Relaxed point defects in CoRh2 (P-62m)

Each is one defect in a periodic cell, named by the atoms that it adds and removes. Nearby atoms may have rearranged, and its site needn't be the most stable one. Unless it was free, the lattice is the bulk crystal's, which may come from another functional.

One interstitial H atom (Co6HRh12, net moment 22.4 μB), relaxed in r2SCAN with the lattice free:
19
Lattice="0 8.028 0 6.9365 -12.0421 0.0051 9.2455 -16.0561 -4.2721" pbc="T T T"
Rh 15.426 -26.706 -4.262
Rh 15.426 -21.462 -4.262
Co 11.558 -17.435 -2.165
Co 11.558 -14.677 -2.165
Rh 6.989 -12.042 -2.159
Rh 11.574 -20.07 -2.145
Rh 9.264 -16.056 -2.144
Co 9.272 -13.378 -2.148
Co 9.272 -10.706 -2.148
Co 6.955 -9.365 -2.148
Co 6.955 -6.691 -2.148
H 5.404 -4.014 -1.146
Rh 6.23 -8.028 -0.022
Rh 3.854 -6.663 -0.01
Rh 3.895 -4.014 0.001
Rh 1.549 -2.644 -0.017
Rh 3.854 -1.365 -0.01
Rh 1.605 0 -0.007
Rh 1.549 2.644 -0.017
